Relaxed crystal structures

Au2ReCl6 (P2/c), relaxed in r2SCAN+rVV10:
{"group": "P2/c", "cell": {"a": 5.924, "b": 12.481, "c": 5.974, "beta": 95.83}, "sites": [["Re", "2e", 0, 0.0785, 0.25], ["Cl", "4g", 0.2292, 0.066, -0.0546], ["Cl", "4g", 0.2358, 0.201, 0.4271], ["Cl", "4g", 0.2565, 0.3561, -0.0439], ["Au", "4g", 0.248, 0.4968, 0.2122]]}

Au2ReBr2Cl4 (P21212), relaxed in r2SCAN+rVV10:
{"group": "P2_12_12", "cell": {"a": 5.82, "b": 5.697, "c": 13.613}, "sites": [["Re", "2b", 0, 0.5, 0.0643], ["Cl", "4c", 0.3234, 0.7634, 0.0671], ["Cl", "4c", 0.1748, 0.2773, 0.1798], ["Br", "4c", 0.2669, 0.7558, 0.3519], ["Au", "4c", 0.5124, 0.75, 0.5016]]}

RbLiReCl6 (Pmmm), relaxed in r2SCAN+rVV10:
{"group": "Pmmm", "cell": {"a": 7.285, "b": 6.989, "c": 4.744}, "sites": [["Re", "1a", 0, 0, 0], ["Li", "1f", 0.5, 0.5, 0], ["Rb", "1d", 0.5, 0, 0.5], ["Cl", "1c", 0, 0, 0.5], ["Cl", "1h", 0.5, 0.5, 0.5], ["Cl", "4y", 0.2289, 0.2341, 0]]}

ReCl4 (I4/mmm), relaxed in r2SCAN+rVV10:
{"group": "I4/mmm", "cell": {"a": 4.784, "c": 10.096}, "sites": [["Re", "2a", 0, 0, 0], ["Cl", "4c", 0, 0.5, 0], ["Cl", "4e", 0, 0, 0.2264]]}

Au2ReCl6 (P21/m), relaxed in r2SCAN+rVV10:
{"group": "P2_1/m", "cell": {"a": 5.664, "b": 7.01, "c": 11.795, "beta": 90.35}, "sites": [["Re", "2a", 0, 0, 0], ["Cl", "4f", -0.2457, -0.001, 0.1553], ["Cl", "2e", 0.2323, 0.25, 0.085], ["Cl", "2e", -0.2321, 0.25, -0.0848], ["Au", "2c", 0, 0, 0.5], ["Au", "2d", 0.5, 0, 0.5], ["Cl", "2e", 0.0071, 0.25, 0.3719], ["Cl", "2e", 0.5121, 0.25, 0.6287]]}

Au2ReCl6 (C2/m), relaxed in r2SCAN+rVV10:
{"group": "C2/m", "cell": {"a": 5.986, "b": 10.582, "c": 7.015, "beta": 98.11}, "sites": [["Re", "2a", 0, 0, 0], ["Cl", "8j", -0.1589, 0.1586, 0.1823], ["Cl", "4i", 0.3283, 0, 0.2175], ["Au", "4h", 0, 0.1517, 0.5]]}
